Relaxed point defects in LiTlZn2S4 (I-42m)

Each is one defect in a periodic cell, named by the atoms that it adds and removes. Nearby atoms may have rearranged, and its site needn't be the most stable one. Unless it was free, the lattice is the bulk crystal's, which may come from another functional.

S in place of one Li atom (Li5S25Tl6Zn12, charge +3), relaxed in r2SCAN+rVV10:
48
Lattice="2.7402 -8.2207 -5.6186 2.7402 8.2207 -5.6186 8.2207 -2.7402 5.6186" pbc="T T T"
S 5.449 -0.043 -10.902
Zn 5.649 -2.818 -8.323
Zn 8.308 -0.198 -8.318
Zn 5.269 2.866 -8.328
S 4.014 -3.994 -7.18
S 4.036 1.44 -7.071
S 6.93 -1.46 -7.03
Tl 5.592 -5.38 -5.825
Tl 10.85 0.095 -5.593
Tl 5.582 5.384 -5.584
Li 8.207 -2.8 -5.55
Tl 5.482 0.019 -5.531
S 3.909 -7.067 -4.129
S 6.837 -4.093 -4.103
S 12.485 -3.961 -4.064
S 4.012 -1.453 -4.119
S 9.491 -1.432 -4.131
S 6.95 1.469 -4.104
S 4.049 4.024 -4.118
Zn 2.767 0.032 -2.852
Zn 8.212 -5.477 -2.838
Zn 5.451 -2.717 -2.809
Zn 8.198 -0.004 -2.809
Zn 5.508 2.744 -2.818
Zn 10.832 -2.571 -2.685
S 9.567 -9.512 -1.57
S 6.72 -6.766 -1.592
S 4.183 -4.243 -1.574
S 9.654 -4.18 -1.56
S 1.416 -1.379 -1.532
S 6.778 -1.314 -1.523
S 4.224 1.261 -1.526
S 9.715 1.284 -1.541
S 6.768 4.246 -1.52
Tl 8.108 2.617 -0.21
Li 5.481 -5.486 -0.024
Li 10.957 -5.439 -0.043
Tl 8.215 -2.738 -0.014
Li 5.53 -0.006 -0.004
Li 10.943 0.007 0.024
S 9.647 -6.735 1.453
S 6.777 -4.181 1.486
S 4.207 -1.298 1.474
S 9.672 -1.314 1.488
S 6.821 1.341 1.496
Zn 8.273 0.005 2.743
Zn 8.201 -5.456 2.774
Zn 5.508 -2.751 2.774

S in place of one Li atom (Li5S25Tl6Zn12, charge -1), loosely relaxed in r2SCAN+rVV10:
48
Lattice="2.7402 -8.2207 -5.6186 2.7402 8.2207 -5.6186 8.2207 -2.7402 5.6186" pbc="T T T"
Zn 5.547 2.685 -8.377
Zn 5.516 -2.774 -8.303
Zn 8.277 -0.07 -8.33
S 4.07 -4.137 -7.081
S 4.076 1.421 -7.061
S 6.965 -1.487 -6.994
Li 8.223 2.576 -5.707
Li 2.788 2.81 -5.681
Tl 5.277 5.554 -5.746
Li 2.765 -2.851 -5.571
Tl 5.426 -5.647 -5.516
Li 8.238 -2.818 -5.508
Tl 5.474 -0.038 -5.54
Tl 10.96 -0.141 -5.28
S 4.062 -1.525 -4.058
S 6.921 1.425 -4.056
S 4.027 4.059 -4.102
S 4.066 -7.039 -3.973
S 6.923 -4.169 -4.024
S 12.514 -4.001 -3.928
S 9.39 -1.527 -3.859
Zn 8.306 -5.604 -2.758
Zn 2.754 -0.045 -2.79
Zn 5.479 2.773 -2.794
Zn 5.509 -2.823 -2.739
Zn 10.967 -2.806 -2.68
Zn 8.157 0.024 -2.645
S 6.797 4.284 -1.585
S 1.158 -1.151 -1.529
S 4.19 1.305 -1.52
S 9.649 1.387 -1.471
S 6.942 -6.969 -1.415
S 9.688 -4.278 -1.421
S 4.155 -4.19 -1.423
S 6.73 -1.336 -1.402
S 9.763 -10.093 -0.511
Tl 8.241 -2.778 0.027
Li 5.499 0.08 0.034
Tl 8.386 3.079 -0.027
S 4.037 -1.29 1.334
S 6.927 1.476 1.346
S 6.773 -4.331 1.37
S 9.829 -1.349 1.368
S 9.707 -6.779 1.635
Zn 5.35 -2.854 2.43
Zn 8.466 0.132 2.514
Zn 8.23 -5.439 2.823
S 6.699 -1.147 3.205

S in place of one Li atom (Li5S25Tl6Zn12, charge -3), loosely relaxed in r2SCAN+rVV10:
48
Lattice="2.7402 -8.2207 -5.6186 2.7402 8.2207 -5.6186 8.2207 -2.7402 5.6186" pbc="T T T"
S 5.926 0.568 -10.138
Zn 5.568 -2.757 -8.461
Zn 8.501 -0.216 -7.991
Zn 5.337 2.984 -7.98
S 3.877 -3.865 -7.471
S 7.003 -1.676 -6.958
S 3.869 1.487 -6.953
Tl 5.025 -5.784 -5.805
Tl 5.476 -0.069 -5.734
Li 8.246 -3.098 -5.556
Tl 11.258 -0.244 -5.542
S 6.957 1.41 -4.314
S 3.965 4.068 -4.282
S 9.556 -1.584 -4.206
S 4.031 -1.537 -4.243
S 6.803 -4.237 -4.105
S 12.767 -3.671 -3.973
S 4.218 -6.802 -2.95
Zn 2.771 -0.02 -2.966
Zn 8.266 -0.013 -2.987
Zn 5.487 2.736 -3.023
Zn 8.154 -5.608 -2.86
Zn 5.504 -2.803 -2.911
Zn 10.972 -2.725 -2.772
S 4.223 1.287 -1.8
S 6.69 4.202 -1.768
S 6.769 -1.257 -1.664
S 1.218 -1.227 -1.707
S 9.632 1.286 -1.727
S 9.654 -4.227 -1.577
S 4.157 -3.907 -1.317
S 6.999 -6.869 -1.225
Tl 8.197 -2.707 -0.165
Li 5.376 0.036 -0.229
Li 10.976 -5.553 -0.121
Li 5.496 -5.441 -0.086
Tl 2.537 -2.429 0.031
Li 10.722 0.126 -0.042
Tl 8.232 2.867 0.157
S 6.787 -4.146 1.385
S 9.59 -1.305 1.418
S 9.803 -6.833 1.527
S 4.145 -1.148 1.469
S 6.505 1.099 1.452
Zn 8.203 -5.506 2.69
Zn 5.433 -2.734 2.7
Zn 8.082 0.013 2.675
S 6.993 -1.606 4.007

S in place of one Li atom (Li5S25Tl6Zn12, charge +2, atomic moments summing to 0.7 μB), loosely relaxed in r2SCAN+rVV10:
48
Lattice="2.7402 -8.2207 -5.6186 2.7402 8.2207 -5.6186 8.2207 -2.7402 5.6186" pbc="T T T"
S 5.437 -0.012 -10.678
Zn 5.625 -2.854 -8.278
Zn 8.324 -0.179 -8.302
Zn 5.297 2.868 -8.31
S 3.998 -4.052 -7.142
S 6.94 -1.473 -7.014
S 4.016 1.458 -7.047
Tl 5.519 -5.466 -5.754
Li 8.186 2.713 -5.672
Li 8.201 -2.818 -5.526
Tl 5.476 0.015 -5.549
S 6.809 -4.121 -4.096
S 4.013 -1.458 -4.137
S 9.511 -1.435 -4.129
S 6.931 1.464 -4.105
S 4.053 4.061 -4.122
S 3.941 -7.016 -3.909
S 12.453 -3.987 -3.885
Zn 2.74 0.032 -2.898
Zn 8.201 -5.491 -2.826
Zn 5.429 -2.728 -2.804
Zn 8.211 0.005 -2.824
Zn 5.498 2.76 -2.827
Zn 10.824 -2.593 -2.661
S 1.32 -1.329 -1.655
S 6.763 -6.793 -1.543
S 4.147 -4.186 -1.522
S 9.63 -4.192 -1.531
S 6.77 -1.299 -1.55
S 4.187 1.276 -1.548
S 9.706 1.308 -1.549
S 6.764 4.259 -1.531
Tl 8.17 2.707 -0.192
Tl 8.214 -8.251 -0.054
Tl 2.706 -2.709 -0.05
Li 10.943 -5.466 -0.031
Tl 8.185 -2.73 -0.027
Li 5.524 0.025 -0.029
Li 10.944 0.051 0.02
S 9.641 -6.789 1.435
S 6.737 -4.195 1.423
S 4.165 -1.273 1.427
S 9.657 -1.291 1.436
S 6.83 1.389 1.457
Zn 8.181 -5.476 2.694
Zn 5.459 -2.747 2.694
Zn 8.242 0.014 2.704
S 6.858 -1.371 3.932

S in place of one Li atom (Li5S25Tl6Zn12, charge -2, atomic moments summing to 0.7 μB), loosely relaxed in r2SCAN+rVV10:
48
Lattice="2.7402 -8.2207 -5.6186 2.7402 8.2207 -5.6186 8.2207 -2.7402 5.6186" pbc="T T T"
Zn 5.585 -2.752 -8.429
Zn 8.475 -0.228 -8.015
Zn 5.32 2.951 -8.006
S 3.896 -3.868 -7.424
S 7 -1.667 -6.931
S 3.873 1.458 -6.944
Tl 4.938 -5.854 -5.849
Tl 5.487 -0.057 -5.69
Tl 11.225 -0.227 -5.571
Li 8.207 -3.077 -5.491
S 3.173 -7.64 -4.652
S 6.967 1.423 -4.26
S 9.559 -1.558 -4.165
S 4.01 -1.505 -4.23
S 4.05 4.104 -4.225
S 6.698 -4.288 -4.146
S 12.677 -3.769 -3.996
S 4.121 -6.899 -2.992
Zn 2.767 0.003 -2.957
Zn 5.519 2.742 -2.959
Zn 8.126 -5.56 -2.883
Zn 5.466 -2.806 -2.922
Zn 8.257 -0.016 -2.945
Zn 10.966 -2.741 -2.75
S 4.218 1.305 -1.755
S 6.761 -1.286 -1.661
S 1.231 -1.229 -1.694
S 9.686 1.282 -1.683
S 6.749 4.221 -1.673
S 9.607 -4.223 -1.578
S 6.981 -6.864 -1.293
S 4.154 -3.963 -1.343
Li 5.405 0.041 -0.203
Li 5.502 -5.464 -0.088
Li 10.949 -5.527 -0.109
Tl 8.194 -2.705 -0.137
Tl 2.585 -2.441 -0.016
Li 10.812 0.128 0.016
Tl 8.275 2.831 0.01
S 6.787 -4.17 1.391
S 9.594 -1.29 1.409
S 6.623 1.244 1.383
S 9.78 -6.843 1.519
S 4.168 -1.17 1.481
Zn 8.24 -5.486 2.679
Zn 5.463 -2.732 2.685
Zn 8.116 0.05 2.661
S 6.972 -1.531 3.953

S in place of one Zn atom (Li6S25Tl6Zn11, charge +4), loosely relaxed in r2SCAN+rVV10:
48
Lattice="2.7402 -8.2207 -5.6186 2.7402 8.2207 -5.6186 8.2207 -2.7402 5.6186" pbc="T T T"
Zn 5.378 -2.745 -8.451
Zn 8.388 -0.168 -8.224
S 4.291 1.544 -7.289
S 3.957 -4.027 -7.147
S 6.898 -1.51 -7.136
Tl 5.659 -5.204 -5.807
Tl 10.894 -0.325 -5.748
Li 2.78 2.777 -5.663
Li 8.233 -2.776 -5.59
Li 2.784 -2.747 -5.6
Li 8.214 2.651 -5.645
Tl 5.74 -0.121 -5.456
Tl 5.178 5.608 -5.444
S 12.419 -4.02 -4.169
S 4.024 -1.4 -4.139
S 9.471 -1.426 -4.057
S 6.94 1.506 -4.052
S 3.972 3.988 -4.056
S 6.955 -4.068 -4.044
S 3.978 -6.686 -3.923
Zn 10.805 -2.941 -2.995
Zn 5.566 -2.628 -2.954
Zn 8.195 5.435 -2.88
S 2.764 -5.494 -2.806
Zn 8.298 -5.529 -2.775
Zn 2.753 0.079 -2.843
Zn 8.188 0.043 -2.734
Zn 5.471 2.762 -2.742
Zn 10.702 2.986 -2.594
S 3.974 -4.289 -1.645
S 6.854 -6.819 -1.452
S 9.685 -4.195 -1.454
S 6.734 -1.307 -1.497
S 1.303 -1.219 -1.532
S 4.164 1.296 -1.474
S 9.67 1.306 -1.488
S 6.786 4.211 -1.505
Li 10.935 -10.892 -0.008
Tl 8.235 -2.692 -0.014
Li 5.473 0.014 -0.003
Tl 8.168 2.728 -0.004
S 6.758 -4.19 1.404
S 9.708 -1.279 1.435
S 4.152 -1.303 1.451
S 6.775 1.285 1.49
S 9.814 -7.04 1.68
Zn 8.241 -0.012 2.721
S 6.968 -1.502 4.003

S in place of one Zn atom (Li6S25Tl6Zn11, charge +2), loosely relaxed in r2SCAN+rVV10:
48
Lattice="2.7402 -8.2207 -5.6186 2.7402 8.2207 -5.6186 8.2207 -2.7402 5.6186" pbc="T T T"
Zn 5.425 -2.794 -8.372
Zn 8.387 -0.126 -8.319
S 4.316 1.509 -7.256
S 4.009 -4.093 -7.078
S 6.954 -1.523 -7.118
Tl 5.554 -5.472 -5.654
Li 8.185 2.697 -5.653
Li 2.77 2.755 -5.666
Li 8.269 -2.763 -5.57
Li 13.666 -2.707 -5.607
Tl 5.728 -0.128 -5.48
Tl 5.206 5.621 -5.493
S 4.013 -1.417 -4.164
S 6.934 -4.065 -4.099
S 12.441 -4.072 -4.11
S 9.535 -1.379 -4.108
S 6.959 1.473 -4.059
S 4 3.987 -4.072
S 4.224 -7.072 -4.046
Zn 10.926 -2.784 -2.968
S 2.8 -5.538 -2.87
Zn 5.492 -2.717 -2.94
Zn 8.265 -5.481 -2.784
Zn 2.73 0.036 -2.839
Zn 5.49 2.748 -2.757
Zn 10.76 2.849 -2.778
Zn 8.203 5.479 -2.759
Zn 8.213 -0.017 -2.744
S 3.971 -4.297 -1.638
S 9.642 -9.636 -1.481
S 6.796 -6.762 -1.5
S 9.701 -4.111 -1.53
S 6.717 -1.351 -1.529
S 1.246 -1.232 -1.541
S 4.188 1.267 -1.517
S 9.644 1.302 -1.477
S 6.783 4.173 -1.468
Li 10.949 -5.447 -0.053
Tl 8.26 -8.144 0.032
Tl 8.203 -2.74 -0.001
Li 5.493 -0.007 -0.014
Tl 8.191 2.713 0.039
S 6.667 -4.128 1.449
S 9.495 -6.503 1.496
S 4.205 -1.358 1.457
S 9.669 -1.29 1.458
S 6.764 1.277 1.527
Zn 8.219 -0.028 2.799

S in place of one Zn atom (Li6S25Tl6Zn11, charge +3, atomic moments summing to 0.7 μB), loosely relaxed in r2SCAN+rVV10:
48
Lattice="2.7402 -8.2207 -5.6186 2.7402 8.2207 -5.6186 8.2207 -2.7402 5.6186" pbc="T T T"
Zn 5.408 -2.751 -8.471
S 5.426 2.565 -8.467
Zn 8.25 -0.043 -8.278
S 4.154 1.361 -7.329
S 3.981 -4.023 -7.138
S 6.897 -1.508 -7.137
Tl 10.863 -0.319 -5.781
Tl 5.596 -5.265 -5.725
Li 2.81 2.787 -5.704
Li 2.762 -2.779 -5.572
Li 8.198 -2.81 -5.614
Li 8.294 2.658 -5.559
Tl 5.669 -0.156 -5.468
Tl 5.41 5.531 -5.529
S 12.377 -4.067 -4.182
S 9.446 -1.463 -4.102
S 4.003 -1.416 -4.103
S 6.897 1.493 -4.092
S 4.003 4.036 -4.118
S 3.931 -6.88 -4.031
S 6.915 -4.038 -4.03
Zn 10.831 -2.912 -2.963
Zn 8.261 -5.503 -2.787
Zn 5.51 -2.627 -2.805
Zn 2.74 0.096 -2.839
Zn 8.223 0.072 -2.815
Zn 5.439 2.778 -2.784
Zn 10.723 3.047 -2.566
S 6.833 -6.802 -1.451
S 9.671 -4.2 -1.451
S 1.359 -1.24 -1.513
S 6.798 -1.216 -1.507
S 4.16 1.324 -1.474
S 9.684 1.325 -1.53
S 6.779 4.204 -1.533
S 4.403 -3.993 -1.293
Tl 8.251 -2.647 -0.031
Li 5.462 0.02 0.002
Tl 8.144 2.701 -0.03
Li 10.903 5.445 -0.048
S 6.787 -4.121 1.44
S 9.725 -1.236 1.432
S 4.13 -1.215 1.514
S 6.763 1.292 1.501
S 9.773 -7.178 1.633
Zn 5.428 -2.726 2.738
Zn 8.248 0.008 2.736
S 6.976 -1.503 4.002

S in place of one Zn atom (Li6S25Tl6Zn11, charge +1, atomic moments summing to 0.7 μB), loosely relaxed in r2SCAN+rVV10:
48
Lattice="2.7402 -8.2207 -5.6186 2.7402 8.2207 -5.6186 8.2207 -2.7402 5.6186" pbc="T T T"
Zn 5.458 -2.761 -8.353
S 5.688 2.591 -8.125
S 4.026 -4.08 -7.109
S 6.969 -1.469 -7.119
S 4.253 1.507 -7.084
Tl 5.468 -5.553 -5.639
Li 8.236 -2.763 -5.569
Li 8.215 2.71 -5.607
Li 2.759 2.809 -5.606
Tl 5.666 -0.135 -5.466
Tl 5.241 5.711 -5.493
S 4.173 -7.229 -4.301
S 6.865 -4.072 -4.114
S 12.436 -4.058 -4.104
S 4.003 -1.46 -4.133
S 9.54 -1.371 -4.129
S 6.963 1.454 -4.054
S 4.026 4.053 -4.062
Zn 10.923 -2.76 -2.967
Zn 5.443 -2.769 -2.854
Zn 10.867 2.742 -2.861
Zn 5.578 -8.265 -2.801
Zn 8.232 -5.462 -2.816
Zn 2.734 0.03 -2.836
Zn 5.5 2.761 -2.778
Zn 8.206 5.466 -2.78
Zn 8.22 -0.025 -2.747
S 9.689 -4.105 -1.554
S 1.229 -1.266 -1.598
S 9.615 -9.619 -1.527
S 6.745 -6.731 -1.544
S 6.731 -1.356 -1.524
S 4.199 1.284 -1.549
S 9.663 1.297 -1.49
S 6.786 4.181 -1.467
S 4.033 -4.158 -1.369
Li 10.961 -5.443 -0.09
Li 10.845 5.451 -0.101
Tl 8.247 -8.111 -0.017
Tl 8.201 -2.755 0.009
Li 5.491 0.006 -0.033
Tl 8.216 2.721 0.022
S 9.568 -6.582 1.39
S 6.712 -4.155 1.482
S 4.239 -1.33 1.48
S 9.667 -1.29 1.456
S 6.769 1.298 1.507
Zn 8.219 -0.012 2.79

S in place of one Tl atom (Li6S25Tl5Zn12, charge +3), loosely relaxed in r2SCAN+rVV10:
48
Lattice="2.7402 -8.2207 -5.6186 2.7402 8.2207 -5.6186 8.2207 -2.7402 5.6186" pbc="T T T"
Zn 5.244 -2.867 -8.502
S 3.994 -4.101 -7.073
S 6.672 -1.183 -6.809
S 4.328 1.183 -6.829
Tl 5.499 -5.507 -5.611
Li 2.748 -2.764 -5.59
Li 8.297 -2.75 -5.575
S 5.497 0.001 -5.625
S 4.317 -1.156 -4.399
S 6.669 1.186 -4.403
S 12.398 -4.06 -4.161
S 4.038 -6.964 -4.109
S 6.983 -4.089 -4.139
S 9.65 -1.478 -4.073
S 4.016 4.145 -4.134
Zn 2.955 -5.387 -2.866
Zn 5.576 -8.029 -2.793
Zn 8.238 -5.517 -2.766
Zn 10.891 -2.97 -2.838
Zn 5.697 -2.785 -2.795
Zn 2.639 0.22 -2.823
Zn 5.291 2.82 -2.77
Zn 8.212 5.457 -2.797
Zn 8.335 -0.175 -2.744
S 1.346 -1.27 -1.655
S 9.624 1.318 -1.582
S 6.744 4.125 -1.57
S 9.677 -9.719 -1.524
S 4.214 -4.029 -1.538
S 6.762 -1.252 -1.492
S 4.19 1.261 -1.515
S 6.826 -6.762 -1.395
S 9.636 -4.221 -1.426
Li 5.414 -5.448 -0.072
Li 0.039 -0.05 -0.064
Tl 8.348 -8.251 -0.006
Tl 8.149 -2.768 0.025
Tl 2.728 -2.584 -0.017
Li 10.963 0.067 -0.02
Tl 8.143 2.677 -0.015
Li 5.434 -0.025 0.069
S 9.614 -1.233 1.407
S 6.709 -4.212 1.488
S 6.755 1.282 1.53
S 9.693 -6.825 1.588
S 4.112 -1.287 1.624
Zn 8.194 -5.466 2.761
Zn 8.182 -0.03 2.804

S in place of one Tl atom (Li6S25Tl5Zn12, charge +1), relaxed in r2SCAN+rVV10:
48
Lattice="2.7402 -8.2207 -5.6186 2.7402 8.2207 -5.6186 8.2207 -2.7402 5.6186" pbc="T T T"
Zn 5.426 -2.745 -8.412
S 4.029 -4.057 -7.109
S 6.835 -1.35 -7.038
S 4.156 1.34 -7.022
Tl 5.485 -5.486 -5.614
Li 2.751 -2.749 -5.602
Li 8.25 -2.736 -5.608
S 5.482 -0.005 -5.63
Li 8.183 2.737 -5.648
S 4.148 -1.319 -4.207
S 6.815 1.347 -4.192
S 4.042 -6.942 -4.117
S 6.943 -4.052 -4.121
S 12.413 -4.041 -4.129
S 9.58 -1.456 -4.08
S 4.025 4.086 -4.109
Zn 5.492 -8.162 -2.779
Zn 2.81 -5.485 -2.8
Zn 8.232 -5.488 -2.799
Zn 10.972 -2.811 -2.785
Zn 5.543 -2.731 -2.833
Zn 8.218 -0.053 -2.823
Zn 2.729 0.07 -2.843
Zn 5.413 2.738 -2.818
Zn 8.217 5.468 -2.807
S 1.335 -1.3 -1.583
S 9.627 1.302 -1.553
S 9.667 -9.682 -1.519
S 6.803 -6.773 -1.471
S 9.655 -4.195 -1.476
S 4.193 -4.12 -1.534
S 6.763 -1.283 -1.5
S 4.178 1.283 -1.504
S 6.763 4.146 -1.546
Tl 8.271 -8.231 0
Tl 8.186 -2.752 0.002
Tl 2.735 -2.694 -0.004
Li 0.028 -0.023 -0.043
Li 5.456 -0.011 0.031
Li 10.958 0.025 -0.009
Tl 8.2 2.727 0.002
S 6.751 -4.2 1.496
S 9.64 -1.281 1.469
S 6.773 1.294 1.514
S 9.682 -6.812 1.553
S 4.144 -1.296 1.562
Zn 8.209 -5.484 2.79
Zn 8.213 -0.008 2.807

S in place of one Tl atom (Li6S25Tl5Zn12, charge +2, atomic moments summing to 0.7 μB), loosely relaxed in r2SCAN+rVV10:
48
Lattice="2.7402 -8.2207 -5.6186 2.7402 8.2207 -5.6186 8.2207 -2.7402 5.6186" pbc="T T T"
Zn 5.358 -2.781 -8.428
S 4.015 -4.079 -7.092
S 6.739 -1.297 -6.951
S 4.229 1.238 -6.939
Tl 5.489 -5.499 -5.614
Li 2.74 -2.77 -5.598
Li 8.274 -2.741 -5.589
S 5.502 0.006 -5.631
S 4.242 -1.221 -4.338
S 6.782 1.314 -4.232
S 4.038 -6.957 -4.109
S 6.957 -4.068 -4.132
S 12.413 -4.048 -4.143
S 9.614 -1.46 -4.062
S 4.024 4.119 -4.112
Zn 2.702 0.141 -2.855
Zn 5.504 -8.121 -2.763
Zn 2.863 -5.467 -2.803
Zn 8.232 -5.503 -2.787
Zn 10.945 -2.884 -2.8
Zn 5.606 -2.741 -2.837
Zn 8.25 -0.086 -2.798
Zn 5.378 2.765 -2.808
Zn 8.217 5.463 -2.802
S 1.357 -1.288 -1.631
S 9.625 1.311 -1.562
S 6.759 4.136 -1.552
S 9.673 -9.697 -1.521
S 9.642 -4.209 -1.451
S 4.199 -4.07 -1.547
S 6.754 -1.269 -1.5
S 4.184 1.274 -1.515
S 6.807 -6.772 -1.439
Li 5.433 -5.458 -0.055
Li 0.041 -0.037 -0.06
Tl 8.299 -8.246 -0.003
Tl 8.165 -2.757 0.005
Tl 2.733 -2.647 -0.006
Li 10.961 0.043 -0.011
Tl 8.175 2.705 0
Li 5.437 -0.018 0.051
S 9.625 -1.261 1.434
S 6.734 -4.204 1.49
S 6.765 1.289 1.517
S 9.685 -6.835 1.581
S 4.118 -1.294 1.6
Zn 8.201 -5.476 2.776
Zn 8.199 -0.015 2.803

Li in place of one S atom (Li7S23Tl6Zn12, charge +1), loosely relaxed in r2SCAN+rVV10:
48
Lattice="2.7402 -8.2207 -5.6186 2.7402 8.2207 -5.6186 8.2207 -2.7402 5.6186" pbc="T T T"
Li 5.755 0.239 -8.683
Zn 5.443 -2.891 -8.408
Zn 8.686 -0.247 -8.196
S 6.909 -1.312 -7.252
S 4.182 1.425 -7.292
S 4.136 -4.11 -7.028
Li 2.852 -2.661 -5.754
Li 8.103 -2.803 -5.653
Li 2.804 2.727 -5.696
Tl 5.469 5.512 -5.596
Tl 5.562 0.077 -5.471
Tl 4.939 -6.032 -5.117
S 6.797 -4.15 -4.22
S 9.499 -1.416 -4.192
S 12.449 -4.051 -4.143
S 4.079 -1.386 -4.149
S 6.964 1.557 -4.059
S 4.074 4.033 -4.148
Zn 8.231 -5.36 -2.932
Zn 10.897 -2.757 -2.917
Zn 5.598 -2.72 -2.917
Zn 8.274 0.046 -2.829
Zn 2.875 0.122 -2.8
Zn 5.421 2.768 -2.691
Zn 2.526 -5.016 -2.61
S 9.691 -9.576 -1.593
S 9.675 -4.137 -1.558
S 1.403 -1.285 -1.587
S 6.823 -1.253 -1.57
S 9.746 1.349 -1.559
S 6.853 -6.717 -1.522
S 4.247 -4.098 -1.518
S 6.83 4.268 -1.541
S 4.114 1.411 -1.407
Li 10.737 5.241 -0.353
Li 5.539 0.107 -0.116
Tl 8.177 2.7 -0.097
Tl 8.274 -8.222 -0.008
Li 5.502 -5.454 -0.024
Tl 8.292 -2.637 -0.042
S 9.682 -6.651 1.386
S 6.833 -4.128 1.422
S 4.305 -1.284 1.399
S 9.73 -1.252 1.474
S 6.834 1.34 1.484
Zn 8.24 -5.386 2.742
Zn 5.566 -2.733 2.746
Zn 8.35 0.122 2.8

Li in place of one S atom (Li7S23Tl6Zn12, charge +3), loosely relaxed in r2SCAN+rVV10:
48
Lattice="2.7402 -8.2207 -5.6186 2.7402 8.2207 -5.6186 8.2207 -2.7402 5.6186" pbc="T T T"
Zn 5.437 -2.821 -8.568
Li 5.61 0.122 -8.532
Zn 8.685 -0.382 -8.086
Zn 5.119 3.228 -8.112
S 4.03 -4.02 -7.163
S 6.859 -1.398 -7.207
S 4.127 1.394 -7.226
Tl 5.851 -5.157 -5.962
Li 2.805 -2.653 -5.687
Li 8.22 -2.68 -5.605
Tl 5.554 0.085 -5.431
S 12.383 -4.027 -4.16
S 4.072 4.003 -4.158
S 6.922 -4.03 -4.087
S 4.055 -1.407 -4.144
S 9.524 -1.385 -4.141
S 7.048 1.518 -4.103
Zn 10.846 -2.771 -2.873
Zn 2.748 0.042 -2.855
Zn 8.274 -5.501 -2.836
Zn 5.473 -2.666 -2.816
Zn 8.284 0.032 -2.774
Zn 5.574 2.787 -2.849
S 4.262 1.297 -1.57
S 9.662 -9.576 -1.547
S 6.799 -6.762 -1.525
S 4.213 -4.152 -1.524
S 9.647 -4.176 -1.525
S 1.393 -1.29 -1.535
S 6.805 -1.262 -1.542
S 9.744 1.344 -1.523
S 6.784 4.259 -1.511
Li 10.644 5.168 -0.393
Li 10.985 -0.038 -0.056
Tl 8.151 2.668 -0.108
Tl 8.264 -8.185 0.039
Li 5.525 -5.442 -0.043
Tl 2.756 -2.721 0.034
Tl 8.223 -2.701 -0.023
Li 5.549 0.036 -0.034
S 9.673 -6.639 1.427
S 4.277 -1.302 1.435
S 6.794 -4.144 1.469
S 9.699 -1.285 1.462
S 6.816 1.307 1.485
Zn 8.267 -0.015 2.743
Zn 8.216 -5.383 2.776
Zn 5.544 -2.739 2.785

Li in place of one S atom (Li7S23Tl6Zn12, charge +2, atomic moments summing to 0.6 μB), loosely relaxed in r2SCAN+rVV10:
48
Lattice="2.7402 -8.2207 -5.6186 2.7402 8.2207 -5.6186 8.2207 -2.7402 5.6186" pbc="T T T"
Li 5.638 0.146 -8.565
Zn 5.466 -2.861 -8.489
Zn 8.698 -0.32 -8.127
Zn 5.173 3.221 -8.136
S 6.886 -1.346 -7.23
S 4.14 1.404 -7.246
S 4.072 -4.038 -7.128
Li 8.14 -2.768 -5.656
Li 2.823 -2.677 -5.716
Li 2.775 2.72 -5.682
Tl 5.309 -5.682 -5.491
Tl 5.553 0.075 -5.434
S 12.421 -4.041 -4.157
S 4.067 -1.419 -4.153
S 9.496 -1.417 -4.18
S 4.081 4.03 -4.173
S 6.876 -4.077 -4.132
S 7.003 1.539 -4.077
Zn 8.263 -5.422 -2.865
Zn 10.865 -2.769 -2.904
Zn 5.545 -2.689 -2.853
Zn 8.282 0.034 -2.808
Zn 2.825 0.08 -2.849
Zn 5.495 2.807 -2.778
S 9.687 -9.561 -1.571
S 1.404 -1.272 -1.567
S 6.835 -6.74 -1.515
S 9.677 -4.156 -1.53
S 4.233 -4.127 -1.516
S 6.82 -1.252 -1.548
S 9.746 1.349 -1.55
S 4.214 1.35 -1.53
S 6.823 4.279 -1.542
Li 10.707 5.227 -0.365
Li 5.54 0.08 -0.087
Tl 8.156 2.688 -0.113
Tl 8.265 -8.216 0.024
Li 5.513 -5.454 -0.029
Tl 2.755 -2.693 0.024
Tl 8.267 -2.668 -0.041
S 9.676 -6.659 1.417
S 6.821 -4.136 1.439
S 4.302 -1.279 1.419
S 9.712 -1.266 1.466
S 6.809 1.33 1.473
Zn 8.232 -5.376 2.76
Zn 5.579 -2.727 2.76
Zn 8.304 0.071 2.753

Li in place of one Tl atom (Li7S24Tl5Zn12, charge -2), relaxed in r2SCAN+rVV10:
48
Lattice="2.7402 -8.2207 -5.6186 2.7402 8.2207 -5.6186 8.2207 -2.7402 5.6186" pbc="T T T"
Zn 5.558 -2.672 -8.364
Zn 8.146 -0.069 -8.362
Zn 5.422 2.68 -8.354
S 4.042 -4.034 -7.136
S 6.841 -1.357 -7.04
S 4.125 1.37 -7.039
Li 8.166 -2.688 -5.657
Li 2.79 2.683 -5.65
Tl 5.48 -5.481 -5.615
Li 2.803 -2.683 -5.584
Li 5.485 0.007 -5.625
Tl 10.932 0.01 -5.59
Li 8.161 2.679 -5.598
Tl 5.476 5.436 -5.62
S 4.128 -1.352 -4.195
S 6.846 1.36 -4.192
S 4.043 -6.914 -4.11
S 6.92 -4.038 -4.106
S 12.399 -4.038 -4.106
S 9.523 -1.457 -4.096
S 4.027 4.037 -4.096
Zn 5.411 -2.672 -2.876
Zn 2.815 -0.071 -2.874
Zn 8.156 0.057 -2.883
Zn 5.541 2.669 -2.884
Zn 8.222 -5.474 -2.812
Zn 10.972 2.724 -2.804
Zn 8.202 5.468 -2.815
Zn 11.032 -2.661 -2.735
S 9.646 -9.659 -1.51
S 6.786 -6.787 -1.525
S 4.193 -4.174 -1.527
S 9.667 -4.182 -1.515
S 1.309 -1.3 -1.512
S 6.785 -1.305 -1.51
S 4.175 1.305 -1.512
S 9.66 1.281 -1.51
S 6.763 4.174 -1.508
Tl 8.221 -2.739 -0.013
Li 0.004 -0.001 0.001
Li 5.473 -0.006 -0.014
Tl 8.248 2.764 -0.011
S 9.68 -6.781 1.5
S 6.778 -4.195 1.503
S 4.168 -1.3 1.505
S 9.657 -1.316 1.519
S 6.788 1.3 1.496
Zn 8.232 -0.002 2.811
